Relaxed structures from a DFT study of these cases:
- SiH2I2 adsorbed on a full inhibitor layer of butanethiol (bound by BuSH → C4H9* + S* + ½ H2; 2.7 per nm²) on bare W(110)
- the reaction [S]* + SiH2I2 → I* + [S]SiH2I* at a full inhibitor layer of butanethiol (bound by BuSH → C4H9* + S* + ½ H2; 2.7 per nm²) on bare W(110)
- the reaction SiH2I2 → SiH2I* + I* at a full inhibitor layer of butanethiol (bound by BuSH → C4H9* + S* + ½ H2; 2.7 per nm²) on bare W(110)
- SiH2I2 adsorbed on a full inhibitor layer of butanethiol (bound by BuSH → C4H9* + S* + ½ H2; 2.7 per nm²), less one molecule per cell, on bare W(110)
- the reaction SiH2I2 → SiH2I* + I* at a full inhibitor layer of butanethiol (bound by BuSH → C4H9* + S* + ½ H2; 2.7 per nm²), less one molecule per cell, on bare W(110)

They can include metastable forms and reference structures, such as a clean host or a free molecule. Learned potentials proposed many of the starting structures, and made any amorphous part.

A slab (C16H38I2S4SiW84), relaxed in r2SCAN+rVV10 with the first 42 atoms held:
145
Lattice="12.9382 0 0 -5.9863 11.47 0 0 0 27.5" pbc="T T F"
W 3.862 0.273 6
W 11.586 0.819 6
W 6.373 1.365 6
W 1.159 1.912 6
W 8.883 2.458 6
W 3.669 3.004 6
W -1.545 3.55 6
W 6.179 4.096 6
W 0.965 4.643 6
W 8.69 5.189 6
W 3.476 5.735 6
W -1.738 6.281 6
W 5.986 6.827 6
W 0.772 7.374 6
W 8.497 7.92 6
W 3.283 8.466 6
W -1.931 9.012 6
W 5.793 9.558 6
W 0.579 10.104 6
W -4.635 10.651 6
W 3.09 11.197 6
W 0 0 8.235
W 7.724 0.546 8.235
W 2.51 1.092 8.235
W 10.235 1.639 8.235
W 5.021 2.185 8.235
W -0.193 2.731 8.235
W 7.531 3.277 8.235
W 2.317 3.823 8.235
W 10.042 4.37 8.235
W 4.828 4.916 8.235
W -0.386 5.462 8.235
W 7.338 6.008 8.235
W 2.124 6.554 8.235
W -3.09 7.101 8.235
W 4.635 7.647 8.235
W -0.579 8.193 8.235
W 7.145 8.739 8.235
W 1.931 9.285 8.235
W -3.283 9.832 8.235
W 4.441 10.378 8.235
W -0.772 10.924 8.235
W -1.537 3.538 10.411
W 0.575 10.113 10.447
W 3.87 0.266 10.471
W 11.589 0.819 10.472
W 6.368 1.363 10.468
W 1.162 1.906 10.477
W 8.883 2.451 10.476
W 3.671 2.985 10.495
W 6.186 4.108 10.493
W 0.977 4.635 10.461
W 8.703 5.194 10.464
W 3.475 5.751 10.494
W -1.742 6.283 10.49
W 5.968 6.834 10.463
W 0.768 7.369 10.48
W 8.483 7.917 10.482
W 3.267 8.472 10.461
W -1.944 9.004 10.491
W 5.783 9.557 10.476
W -4.628 10.659 10.497
W 3.09 11.202 10.474
W 7.788 0.514 12.648
W -0.196 2.739 12.62
W 7.548 3.235 12.632
W 2.347 3.87 12.648
W 10.054 4.318 12.595
W -0.432 5.449 12.635
W 7.138 8.75 12.638
W 1.916 9.245 12.608
W 4.457 10.406 12.64
W -0.779 10.926 12.621
W 2.579 1.085 12.697
W 10.276 1.628 12.695
W 5.083 2.202 12.726
W 4.782 4.878 12.652
W 7.333 6.057 12.692
W 2.088 6.557 12.704
W -3.117 7.102 12.712
W 4.624 7.7 12.725
W -0.593 8.263 12.653
W -3.34 9.792 12.736
W -5.948 11.447 12.672
C 9.48 0.376 14.395
C 4.381 0.887 14.399
S 1.396 2.464 14.405
S 8.518 4.687 14.382
S 5.651 6.259 14.437
S -1.392 6.824 14.415
C 2.725 7.893 14.424
C -5.08 9.954 14.431
H 10.548 2.356 14.539
H 1.522 5.973 14.523
H 5.536 2.801 14.632
H 2.256 8.906 14.645
H 8.384 0.231 14.657
H 3.314 0.733 14.693
H -2.817 9.844 14.71
H -5.662 10.884 14.712
H 3.966 10.876 14.73
H -1.123 11.371 14.685
H 3.756 8.016 14.818
H 7.193 9.133 14.807
C 10.029 1.546 15.195
C 4.955 2.007 15.25
C 1.971 6.823 15.193
C -3.809 9.934 15.283
H 9.197 2.128 15.603
H 1.045 7.257 15.583
H 4.14 2.593 15.684
H 11.901 0.701 15.805
H 6.752 0.996 15.804
H 3.457 5.395 15.799
H -3.83 7.843 15.782
H -3.703 10.898 15.791
H -0.952 3.205 16.18
H 5.345 9.454 16.177
C 11.068 1.247 16.261
C 5.951 1.549 16.307
C 2.708 6.038 16.27
C -3.764 8.802 16.305
H 7.032 3.419 16.467
H 1.179 4.518 16.461
H -1.611 8.821 16.541
C 11.567 2.522 16.924
H 3.249 6.738 16.914
H 8.285 8.886 16.939
H 10.613 0.588 17.007
H 5.441 0.833 16.963
C 6.52 2.704 17.116
C 1.735 5.211 17.098
C -2.509 8.867 17.162
H 10.751 3.042 17.431
H 5.727 3.242 17.642
H 1.013 5.853 17.609
Si 4.962 9.141 17.572
H -0.594 2.308 17.659
H -2.478 9.796 17.739
I 2.604 9.754 17.844
H 7.236 2.349 17.86
H 2.259 4.622 17.853
H 5.11 7.707 17.887
H -2.468 8.033 17.865
I 6.407 10.39 19.096

A slab (C16H38I2S4SiW84), relaxed in r2SCAN+rVV10 with the first 42 atoms held:
145
Lattice="12.9382 0 0 -5.9863 11.47 0 0 0 27.5" pbc="T T F"
W 3.862 0.273 6
W 11.586 0.819 6
W 6.373 1.365 6
W 1.159 1.912 6
W 8.883 2.458 6
W 3.669 3.004 6
W -1.545 3.55 6
W 6.179 4.096 6
W 0.965 4.643 6
W 8.69 5.189 6
W 3.476 5.735 6
W -1.738 6.281 6
W 5.986 6.827 6
W 0.772 7.374 6
W 8.497 7.92 6
W 3.283 8.466 6
W -1.931 9.012 6
W 5.793 9.558 6
W 0.579 10.104 6
W -4.635 10.651 6
W 3.09 11.197 6
W 0 0 8.235
W 7.724 0.546 8.235
W 2.51 1.092 8.235
W 10.235 1.639 8.235
W 5.021 2.185 8.235
W -0.193 2.731 8.235
W 7.531 3.277 8.235
W 2.317 3.823 8.235
W 10.042 4.37 8.235
W 4.828 4.916 8.235
W -0.386 5.462 8.235
W 7.338 6.008 8.235
W 2.124 6.554 8.235
W -3.09 7.101 8.235
W 4.635 7.647 8.235
W -0.579 8.193 8.235
W 7.145 8.739 8.235
W 1.931 9.285 8.235
W -3.283 9.832 8.235
W 4.441 10.378 8.235
W -0.772 10.924 8.235
W -1.538 3.538 10.414
W 0.576 10.113 10.446
W 3.871 0.265 10.47
W 11.588 0.82 10.474
W 6.368 1.362 10.466
W 1.163 1.906 10.477
W 8.883 2.451 10.477
W 3.67 2.985 10.492
W 6.186 4.108 10.491
W 0.977 4.635 10.461
W 8.703 5.195 10.466
W 3.473 5.751 10.494
W -1.743 6.284 10.49
W 5.969 6.834 10.466
W 0.77 7.37 10.481
W 8.482 7.919 10.483
W 3.268 8.472 10.461
W -1.943 9.005 10.49
W 5.785 9.557 10.476
W -4.629 10.66 10.495
W 3.091 11.202 10.473
W 7.789 0.513 12.647
W -0.198 2.739 12.62
W 7.547 3.233 12.63
W 10.049 4.32 12.601
W 4.776 4.872 12.643
W -0.43 5.447 12.631
W 7.141 8.746 12.64
W 1.915 9.243 12.608
W 4.46 10.404 12.64
W -0.775 10.927 12.62
W 2.579 1.089 12.691
W 10.277 1.627 12.697
W 5.084 2.202 12.72
W 2.342 3.869 12.651
W 7.332 6.057 12.698
W 2.09 6.559 12.709
W -3.117 7.108 12.712
W 4.624 7.702 12.723
W -0.591 8.261 12.653
W -3.339 9.795 12.738
W -5.948 11.444 12.676
C 9.478 0.36 14.394
C 4.391 0.897 14.398
S 1.39 2.448 14.404
S 8.501 4.667 14.39
S 5.627 6.244 14.426
S -1.398 6.805 14.41
C 2.709 7.916 14.438
C -5.049 9.951 14.43
H 1.593 5.945 14.543
H 10.583 2.31 14.579
H 5.531 2.822 14.62
H 2.234 8.928 14.649
H 8.38 0.219 14.651
H 3.326 0.748 14.69
H -2.773 9.928 14.658
H -5.649 10.872 14.707
H 3.961 10.855 14.723
H -1.111 11.384 14.688
H 3.735 8.041 14.841
H 7.247 9.122 14.825
C 10.03 1.514 15.216
C 4.959 2.024 15.244
C 1.947 6.849 15.201
C -3.761 9.983 15.255
H 0.983 7.255 15.519
H 9.201 2.107 15.613
H 4.14 2.605 15.678
H -3.68 10.961 15.739
H 6.784 1.063 15.792
H -3.694 7.91 15.809
H 11.86 0.605 15.856
H 3.54 5.637 15.978
C 11.034 1.169 16.303
C 5.962 1.579 16.3
H -0.912 3.092 16.276
C -3.615 8.884 16.3
H 1.394 4.403 16.408
C 2.659 6.161 16.357
H -1.449 8.957 16.371
H 6.97 3.487 16.496
H 7.49 6.523 16.636
H 5.473 0.838 16.942
H 10.546 0.503 17.025
C 11.557 2.418 16.998
H 3.016 6.935 17.045
H -4.454 8.971 16.997
C 6.487 2.739 17.132
C 1.735 5.193 17.081
C -2.3 9.002 17.056
I 5.453 8.937 17.45
H 10.743 2.964 17.483
H 0.85 5.706 17.468
H 5.373 5.721 17.645
H -2.249 9.947 17.604
H 5.673 3.229 17.671
Si 6.466 6.707 17.675
H -0.639 2.17 17.758
H -2.19 8.19 17.777
H 7.217 2.4 17.87
H 2.243 4.719 17.923
I 7.599 6.516 19.839

A slab (C16H38I2S4SiW84), relaxed in r2SCAN+rVV10 with the first 42 atoms held:
145
Lattice="12.9382 0 0 -5.9863 11.47 0 0 0 27.5" pbc="T T F"
W 3.862 0.273 6
W 11.586 0.819 6
W 6.373 1.365 6
W 1.159 1.912 6
W 8.883 2.458 6
W 3.669 3.004 6
W -1.545 3.55 6
W 6.179 4.096 6
W 0.965 4.643 6
W 8.69 5.189 6
W 3.476 5.735 6
W -1.738 6.281 6
W 5.986 6.827 6
W 0.772 7.374 6
W 8.497 7.92 6
W 3.283 8.466 6
W -1.931 9.012 6
W 5.793 9.558 6
W 0.579 10.104 6
W -4.635 10.651 6
W 3.09 11.197 6
W 0 0 8.235
W 7.724 0.546 8.235
W 2.51 1.092 8.235
W 10.235 1.639 8.235
W 5.021 2.185 8.235
W -0.193 2.731 8.235
W 7.531 3.277 8.235
W 2.317 3.823 8.235
W 10.042 4.37 8.235
W 4.828 4.916 8.235
W -0.386 5.462 8.235
W 7.338 6.008 8.235
W 2.124 6.554 8.235
W -3.09 7.101 8.235
W 4.635 7.647 8.235
W -0.579 8.193 8.235
W 7.145 8.739 8.235
W 1.931 9.285 8.235
W -3.283 9.832 8.235
W 4.441 10.378 8.235
W -0.772 10.924 8.235
W -1.532 3.547 10.392
W 5.985 6.822 10.413
W 0.562 10.117 10.448
W 3.865 0.28 10.469
W 11.591 0.818 10.496
W 6.38 1.38 10.479
W 1.163 1.908 10.485
W 8.888 2.446 10.487
W 3.668 2.983 10.485
W 6.195 4.094 10.478
W 0.984 4.651 10.472
W 8.707 5.193 10.452
W 3.464 5.741 10.493
W -1.733 6.303 10.502
W 0.769 7.39 10.495
W 8.502 7.918 10.463
W 3.268 8.467 10.45
W -1.95 9.009 10.494
W 5.789 9.569 10.482
W -4.63 10.67 10.509
W 3.096 11.191 10.489
W 7.761 0.542 12.601
W -0.255 2.821 12.579
W 10.099 4.313 12.553
W 4.814 4.847 12.583
W 7.214 8.731 12.585
W -0.773 10.943 12.589
W 2.593 1.131 12.703
W 10.227 1.635 12.729
W 7.593 3.279 12.685
W 2.287 3.884 12.709
W -0.421 5.478 12.666
W 7.293 6.043 12.662
W -3.142 7.062 12.737
W 4.708 7.585 12.683
W -0.597 8.249 12.683
W 1.902 9.281 12.679
W -3.326 9.829 12.724
W 4.442 10.324 12.716
W 0.046 0.047 12.786
W 5.03 2.197 12.763
W 2.169 6.527 12.765
H 5.593 8.995 13.607
H 11.31 0.074 13.836
S 8.743 5.087 14.343
S 0.891 1.816 14.385
C 8.503 1.751 14.407
S 5.632 6.136 14.436
S -1.415 6.793 14.418
C -4.994 9.863 14.427
Si 3.328 8.498 14.459
C 4.162 1.274 14.644
H 5.516 3.044 14.597
H 10.748 1.973 14.705
H 7.835 2.617 14.684
H 2.578 4.163 14.676
C 2.267 5.266 14.701
H 7.317 8.989 14.742
H 7.923 0.876 14.785
H -2.766 9.721 14.788
H 7.309 10.725 14.762
H 3.103 1.21 14.939
H 4.605 0.347 14.997
I 0.29 9.774 14.998
H 3.191 5.663 15.135
C 9.76 1.888 15.275
C 4.817 2.458 15.316
C -3.752 9.862 15.328
H 0.269 4.818 15.413
H 4.092 3.227 15.589
H 9.75 2.868 15.765
C 1.182 5.306 15.772
H -3.653 10.842 15.803
H 3.84 11.275 15.761
H -3.938 7.795 15.886
H 0.914 6.35 15.976
H 6.425 1.351 16.229
C 9.906 0.762 16.287
H 12.068 0.734 16.392
H 7.02 3.821 16.408
C -3.84 8.763 16.389
C 5.686 2.104 16.519
H -1.741 8.46 16.842
H 1.846 3.581 16.869
I 3.487 8.342 16.933
H 8.166 8.926 16.941
H 9.052 0.812 16.974
C 11.21 0.823 17.065
C 6.366 3.321 17.129
C 1.614 4.635 17.074
H 5.038 1.621 17.259
H 2.541 5.098 17.43
C -2.664 8.744 17.351
H 5.628 4.06 17.451
H 11.312 1.77 17.601
H 11.266 0.012 17.793
H -0.395 4.271 17.798
H -2.511 9.724 17.812
H 6.969 3.045 17.996
C 0.536 4.728 18.145
H -2.833 8.021 18.151
H 0.319 5.773 18.384
H 0.834 4.227 19.068

A slab (C16H38I2S4SiW84), relaxed in r2SCAN+rVV10 with the first 42 atoms held:
145
Lattice="12.9382 0 0 -5.9863 11.47 0 0 0 27.5" pbc="T T F"
W 3.862 0.273 6
W 11.586 0.819 6
W 6.373 1.365 6
W 1.159 1.912 6
W 8.883 2.458 6
W 3.669 3.004 6
W -1.545 3.55 6
W 6.179 4.096 6
W 0.965 4.643 6
W 8.69 5.189 6
W 3.476 5.735 6
W -1.738 6.281 6
W 5.986 6.827 6
W 0.772 7.374 6
W 8.497 7.92 6
W 3.283 8.466 6
W -1.931 9.012 6
W 5.793 9.558 6
W 0.579 10.104 6
W -4.635 10.651 6
W 3.09 11.197 6
W 0 0 8.235
W 7.724 0.546 8.235
W 2.51 1.092 8.235
W 10.235 1.639 8.235
W 5.021 2.185 8.235
W -0.193 2.731 8.235
W 7.531 3.277 8.235
W 2.317 3.823 8.235
W 10.042 4.37 8.235
W 4.828 4.916 8.235
W -0.386 5.462 8.235
W 7.338 6.008 8.235
W 2.124 6.554 8.235
W -3.09 7.101 8.235
W 4.635 7.647 8.235
W -0.579 8.193 8.235
W 7.145 8.739 8.235
W 1.931 9.285 8.235
W -3.283 9.832 8.235
W 4.441 10.378 8.235
W -0.772 10.924 8.235
W -1.538 3.549 10.427
W 8.706 5.18 10.441
W 3.258 8.481 10.423
W 0.568 10.112 10.437
W 3.887 0.27 10.465
W 11.596 0.818 10.472
W 6.371 1.367 10.479
W 1.174 1.909 10.474
W 8.885 2.453 10.467
W 3.683 3.023 10.516
W 6.172 4.099 10.516
W 0.977 4.636 10.461
W 3.463 5.735 10.518
W -1.739 6.282 10.472
W 5.966 6.829 10.467
W 0.766 7.363 10.48
W 8.471 7.917 10.492
W -1.945 9.011 10.483
W 5.799 9.561 10.486
W -4.639 10.648 10.499
W 3.093 11.203 10.463
W 7.797 0.503 12.618
W 2.561 1.07 12.579
W -0.214 2.776 12.595
W 10.038 4.328 12.6
W 7.107 8.666 12.647
W 1.898 9.242 12.592
W 4.459 10.429 12.625
W -0.777 10.926 12.63
W 0.047 0.005 12.747
W 10.27 1.629 12.679
W 7.521 3.195 12.651
W 2.333 3.827 12.739
W 4.864 4.971 12.666
W -0.39 5.441 12.657
W 7.484 5.93 12.695
W 2.089 6.579 12.691
W -3.074 7.114 12.654
W 4.516 7.759 12.652
W -0.593 8.248 12.65
W 5.047 2.132 12.847
W -3.341 9.823 12.755
S 1.112 1.826 14.35
S 5.989 6.881 14.308
C 9.487 0.321 14.365
S -1.43 6.767 14.402
C -5.028 9.923 14.422
S 8.43 4.52 14.514
C 2.647 7.955 14.45
H 8.405 0.173 14.647
H 10.642 2.224 14.627
H 2.224 9.004 14.613
H -0.853 11.027 14.603
C 5.044 0.704 14.686
H -2.772 9.873 14.713
H -5.641 10.831 14.703
H 3.971 10.795 14.655
H 3.697 8.091 14.786
H 7.267 9.105 14.81
H 1.734 6.025 14.993
H 4.045 0.767 15.134
I 4.031 3.838 15.063
C 10.088 1.416 15.233
H 6.993 1.443 15.331
C -3.767 9.948 15.284
C 1.922 7.033 15.436
H 0.918 7.429 15.615
H 9.278 1.991 15.685
H 11.893 0.409 15.763
C 6.075 1.044 15.779
H -3.831 7.865 15.761
H -3.676 10.924 15.771
H 0.819 10.512 16.085
C 11.096 0.957 16.275
C -3.736 8.813 16.304
H 5.677 1.862 16.391
H -0.831 2.869 16.394
H 3.678 6.475 16.55
H -1.584 8.772 16.532
Si 8.497 4.67 16.684
C 0.422 11.338 16.693
C 2.665 6.837 16.753
H 10.605 0.241 16.945
H -4.625 8.903 16.938
H 9.705 5.473 16.982
C 11.681 2.119 17.065
H -0.502 10.961 17.143
H 8.614 3.302 17.236
H 1.815 4.896 17.204
H 2.778 7.817 17.234
C -2.479 8.815 17.157
H 8.34 0.598 17.354
H -0.464 1.782 17.735
H 10.915 2.606 17.673
C 1.932 5.875 17.677
C 7.401 0.241 17.785
H -2.46 7.953 17.825
H -2.424 9.717 17.771
I 6.613 5.691 17.891
H 0.93 6.246 17.911
H 7.007 1.042 18.415
H 1.647 10.861 18.429
H 2.468 5.732 18.617

A slab (C16H36IS3W84), relaxed in r2SCAN+rVV10 with the first 42 atoms held:
140
Lattice="12.9382 0 0 -5.9863 11.47 0 0 0 27.5" pbc="T T F"
W 3.862 0.273 6
W 11.586 0.819 6
W 6.373 1.365 6
W 1.159 1.912 6
W 8.883 2.458 6
W 3.669 3.004 6
W -1.545 3.55 6
W 6.179 4.096 6
W 0.965 4.643 6
W 8.69 5.189 6
W 3.476 5.735 6
W -1.738 6.281 6
W 5.986 6.827 6
W 0.772 7.374 6
W 8.497 7.92 6
W 3.283 8.466 6
W -1.931 9.012 6
W 5.793 9.558 6
W 0.579 10.104 6
W -4.635 10.651 6
W 3.09 11.197 6
W 0 0 8.235
W 7.724 0.546 8.235
W 2.51 1.092 8.235
W 10.235 1.639 8.235
W 5.021 2.185 8.235
W -0.193 2.731 8.235
W 7.531 3.277 8.235
W 2.317 3.823 8.235
W 10.042 4.37 8.235
W 4.828 4.916 8.235
W -0.386 5.462 8.235
W 7.338 6.008 8.235
W 2.124 6.554 8.235
W -3.09 7.101 8.235
W 4.635 7.647 8.235
W -0.579 8.193 8.235
W 7.145 8.739 8.235
W 1.931 9.285 8.235
W -3.283 9.832 8.235
W 4.441 10.378 8.235
W -0.772 10.924 8.235
W -1.555 3.559 10.446
W 0.986 4.634 10.441
W 8.713 5.185 10.435
W 3.273 8.474 10.443
W 0.569 10.103 10.447
W 3.887 0.267 10.467
W 11.585 0.828 10.478
W 6.365 1.358 10.48
W 1.17 1.909 10.473
W 8.882 2.461 10.476
W 3.682 3.016 10.516
W 6.173 4.086 10.503
W 3.477 5.737 10.519
W -1.741 6.287 10.46
W 5.977 6.817 10.469
W 0.768 7.367 10.486
W 8.475 7.936 10.47
W -1.934 9.006 10.49
W 5.793 9.566 10.487
W -4.642 10.655 10.498
W 3.093 11.204 10.473
W 7.796 0.509 12.617
W 2.558 1.068 12.582
W -0.206 2.759 12.595
W 7.561 3.276 12.601
W 10.036 4.381 12.63
W -0.329 5.427 12.613
W 7.396 5.966 12.624
W -3.14 7.115 12.628
W 7.103 8.698 12.634
W 1.897 9.238 12.6
W 4.458 10.448 12.642
W -0.781 10.903 12.637
W 10.261 1.682 12.716
W 2.337 3.829 12.731
W 4.874 4.941 12.702
W 2.096 6.566 12.687
W 4.545 7.754 12.688
W -0.622 8.202 12.668
W 0.036 0.009 12.75
W 5.056 2.118 12.833
W -3.339 9.816 12.756
C 9.465 0.374 14.389
S 1.098 1.796 14.355
S -1.7 6.297 14.356
S 5.979 6.72 14.362
C 2.656 7.937 14.449
C -5.05 9.907 14.433
H 10.612 2.289 14.641
H 2.248 8.99 14.62
H -0.835 11.015 14.607
H 8.381 0.22 14.657
C 5.047 0.691 14.681
H -2.782 9.941 14.692
H 7.275 10.813 14.716
H 3.956 10.856 14.683
H 3.706 8.064 14.796
H 7.255 9.085 14.829
H 1.756 6.003 15.011
H 4.046 0.75 15.124
I 3.984 3.807 15.086
H 6.97 1.494 15.332
C 10.046 1.483 15.252
C -3.774 9.939 15.274
C 1.913 7.022 15.433
H 0.898 7.409 15.574
H 9.232 2.072 15.685
H -3.813 7.836 15.664
H 11.865 0.517 15.822
C 6.069 1.052 15.776
H -3.71 10.896 15.803
H 0.913 10.554 16.055
C -3.673 8.76 16.236
C 11.046 1.052 16.314
H -1.511 8.698 16.282
H 5.641 1.842 16.401
H -0.888 2.967 16.43
H 3.634 6.498 16.612
C 0.467 11.347 16.672
C 2.616 6.866 16.779
H -4.509 8.824 16.941
H 10.557 0.334 16.983
C -2.351 8.722 16.983
C 11.583 2.239 17.099
H -0.442 10.916 17.102
H 2.713 7.859 17.235
H 1.752 4.937 17.253
H 8.323 0.721 17.376
H 10.778 2.746 17.638
H -2.282 7.835 17.614
H -2.235 9.602 17.621
C 1.856 5.927 17.706
C 7.41 0.282 17.784
H -0.606 1.929 17.829
H 0.849 6.304 17.902
H 6.955 1.03 18.438
H 1.712 10.899 18.402
H 2.366 5.807 18.663

A molecule (H2ISSi, net moment 1 μB), relaxed in r2SCAN+rVV10:
5
H2ISSi
S -0.433 -0.046 -1.937
Si 0.289 -0.1 0.011
H 1.376 0.845 0.347
H 0.579 -1.435 0.578
I -1.81 0.735 1.002

A slab (C12H29I2S3SiW84), relaxed in r2SCAN+rVV10 with the first 42 atoms held:
131
Lattice="12.9382 0 0 -5.9863 11.47 0 0 0 25" pbc="T T F"
W 3.862 0.273 6
W 11.586 0.819 6
W 6.373 1.365 6
W 1.159 1.912 6
W 8.883 2.458 6
W 3.669 3.004 6
W -1.545 3.55 6
W 6.179 4.096 6
W 0.965 4.643 6
W 8.69 5.189 6
W 3.476 5.735 6
W -1.738 6.281 6
W 5.986 6.827 6
W 0.772 7.374 6
W 8.497 7.92 6
W 3.283 8.466 6
W -1.931 9.012 6
W 5.793 9.558 6
W 0.579 10.104 6
W -4.635 10.651 6
W 3.09 11.197 6
W 0 0 8.235
W 7.724 0.546 8.235
W 2.51 1.092 8.235
W 10.235 1.639 8.235
W 5.021 2.185 8.235
W -0.193 2.731 8.235
W 7.531 3.277 8.235
W 2.317 3.823 8.235
W 10.042 4.37 8.235
W 4.828 4.916 8.235
W -0.386 5.462 8.235
W 7.338 6.008 8.235
W 2.124 6.554 8.235
W -3.09 7.101 8.235
W 4.635 7.647 8.235
W -0.579 8.193 8.235
W 7.145 8.739 8.235
W 1.931 9.285 8.235
W -3.283 9.832 8.235
W 4.441 10.378 8.235
W -0.772 10.924 8.235
W 3.878 0.261 10.442
W -1.555 3.551 10.432
W 0.588 10.119 10.44
W 11.592 0.825 10.483
W 6.376 1.367 10.478
W 1.163 1.905 10.473
W 8.891 2.44 10.47
W 3.671 3.013 10.479
W 6.173 4.103 10.452
W 0.966 4.633 10.475
W 8.679 5.2 10.506
W 3.458 5.742 10.476
W -1.746 6.28 10.503
W 5.965 6.82 10.459
W 0.777 7.372 10.473
W 8.481 7.913 10.497
W 3.286 8.466 10.466
W -1.945 9.004 10.48
W 5.811 9.565 10.474
W -4.631 10.657 10.491
W 3.099 11.2 10.482
W 2.591 1.108 12.593
W -0.267 2.785 12.612
W 7.534 3.213 12.626
W 4.638 7.704 12.643
W -0.523 8.267 12.629
W 7.116 8.71 12.628
W 1.949 9.227 12.618
W 4.482 10.434 12.641
W -0.776 10.877 12.601
W 0.047 0.02 12.718
W 7.766 0.477 12.704
W 10.232 1.66 12.718
W 5.063 2.167 12.682
W 2.308 3.811 12.657
W 10.009 4.324 12.656
W 4.778 4.896 12.69
W -0.426 5.475 12.663
W 7.289 6.007 12.742
W 2.132 6.538 12.701
W -3.317 9.837 12.74
W -3.088 7.119 12.766
S 1.282 2.118 14.342
C 9.549 0.336 14.445
H 7.627 3.212 14.449
H 4.439 4.634 14.439
S 8.974 5.657 14.436
S -1.205 6.945 14.434
C 2.865 7.874 14.381
C -5.026 9.966 14.389
Si 6.212 4.164 14.492
H 10.569 2.337 14.616
H 1.812 5.9 14.601
H 2.432 8.897 14.631
H 3.942 7.958 14.706
H -2.756 9.989 14.659
H 7.25 10.844 14.68
H 4.124 10.854 14.711
H 8.519 0.113 14.792
H 7.304 9.095 14.764
I 5.699 0.602 15.059
C 2.158 6.827 15.218
C -3.757 10.075 15.233
C 10.091 1.504 15.258
H 1.202 7.22 15.572
H -3.678 11.09 15.634
H 9.251 2.039 15.711
H 11.988 0.667 15.787
H -3.738 8.039 15.914
H 3.975 5.984 15.981
H 2.249 4.204 16.239
C 11.158 1.175 16.29
H -0.868 3.138 16.272
C -3.655 9.039 16.348
C 2.979 6.237 16.353
H -1.495 9.044 16.486
H 10.738 0.464 17.01
C 11.66 2.427 16.995
I 6.286 4.165 16.958
C 2.317 5.016 16.97
H -4.52 9.174 17.008
H 3.117 7.024 17.104
C -2.362 9.172 17.139
H 1.302 5.244 17.308
H 10.848 2.926 17.528
H -2.286 10.155 17.61
H -0.492 2.191 17.713
H 2.887 4.647 17.822
H -2.306 8.414 17.921

A slab (C12H29I2S3SiW84), relaxed in r2SCAN+rVV10 with the first 42 atoms held:
131
Lattice="12.9382 0 0 -5.9863 11.47 0 0 0 25" pbc="T T F"
W 3.862 0.273 6
W 11.586 0.819 6
W 6.373 1.365 6
W 1.159 1.912 6
W 8.883 2.458 6
W 3.669 3.004 6
W -1.545 3.55 6
W 6.179 4.096 6
W 0.965 4.643 6
W 8.69 5.189 6
W 3.476 5.735 6
W -1.738 6.281 6
W 5.986 6.827 6
W 0.772 7.374 6
W 8.497 7.92 6
W 3.283 8.466 6
W -1.931 9.012 6
W 5.793 9.558 6
W 0.579 10.104 6
W -4.635 10.651 6
W 3.09 11.197 6
W 0 0 8.235
W 7.724 0.546 8.235
W 2.51 1.092 8.235
W 10.235 1.639 8.235
W 5.021 2.185 8.235
W -0.193 2.731 8.235
W 7.531 3.277 8.235
W 2.317 3.823 8.235
W 10.042 4.37 8.235
W 4.828 4.916 8.235
W -0.386 5.462 8.235
W 7.338 6.008 8.235
W 2.124 6.554 8.235
W -3.09 7.101 8.235
W 4.635 7.647 8.235
W -0.579 8.193 8.235
W 7.145 8.739 8.235
W 1.931 9.285 8.235
W -3.283 9.832 8.235
W 4.441 10.378 8.235
W -0.772 10.924 8.235
W 3.66 3.004 10.447
W -1.56 3.56 10.44
W 0.988 4.636 10.448
W 5.988 6.838 10.433
W 3.885 0.257 10.456
W 11.583 0.835 10.48
W 6.375 1.337 10.45
W 1.16 1.904 10.469
W 8.893 2.47 10.493
W 6.182 4.107 10.475
W 8.689 5.198 10.508
W 3.481 5.733 10.483
W -1.74 6.285 10.477
W 0.778 7.372 10.505
W 8.48 7.939 10.455
W 3.279 8.462 10.48
W -1.916 9.02 10.506
W 5.795 9.577 10.467
W 0.579 10.088 10.51
W -4.637 10.671 10.489
W 3.095 11.197 10.482
W 7.804 0.549 12.645
W 2.599 1.079 12.606
W 5.047 2.215 12.641
W -0.232 2.78 12.606
W 7.522 3.236 12.645
W 2.331 3.797 12.636
W 4.822 4.899 12.593
W -0.353 5.437 12.607
W -3.138 7.185 12.614
W 4.641 7.672 12.643
W 7.103 8.694 12.599
W 4.449 10.435 12.626
W 0.054 0.039 12.722
W 10.264 1.674 12.731
W 10.054 4.408 12.74
W 7.32 6.039 12.69
W 2.159 6.512 12.719
W -0.639 8.149 12.727
W 1.902 9.226 12.697
W -3.306 9.864 12.746
W -0.718 10.951 12.774
S 1.244 2.029 14.338
C -5.074 9.94 14.325
C 9.512 0.366 14.409
H 5.401 2.76 14.373
S 8.248 4.618 14.435
S -1.733 6.298 14.364
C 3.121 7.65 14.446
H 10.587 2.338 14.604
H 1.86 5.78 14.588
H 7.167 9.07 14.592
H 8.437 0.207 14.682
H 4.23 7.636 14.695
H 7.242 10.822 14.678
H 4.02 10.859 14.702
Si 5.737 1.136 14.758
H 2.809 8.645 14.811
H -2.889 9.629 14.762
I 0.138 9.414 15.106
C 10.066 1.508 15.238
C 2.419 6.565 15.24
C -3.89 9.824 15.28
H 4.098 5.256 15.53
H 6.966 1.292 15.581
H 9.235 2.076 15.668
H 8.669 7.756 15.717
H 11.92 0.602 15.802
H 1.591 6.998 15.809
H -3.717 10.777 15.785
C 3.318 5.73 16.142
H 2.069 3.962 16.232
C 11.107 1.153 16.286
H -0.843 3.08 16.258
C -4.088 8.681 16.277
H -2.044 8.139 16.737
H 3.83 6.411 16.832
H 7.928 8.9 16.827
I 4.24 1.1 16.87
C 2.533 4.682 16.912
H 10.647 0.471 17.01
C 11.654 2.39 16.983
C -2.938 8.492 17.252
H 10.86 2.924 17.51
H 1.74 5.146 17.505
H 3.181 4.119 17.584
H -0.511 2.129 17.706
H -2.689 9.425 17.762
H -3.198 7.747 18.005
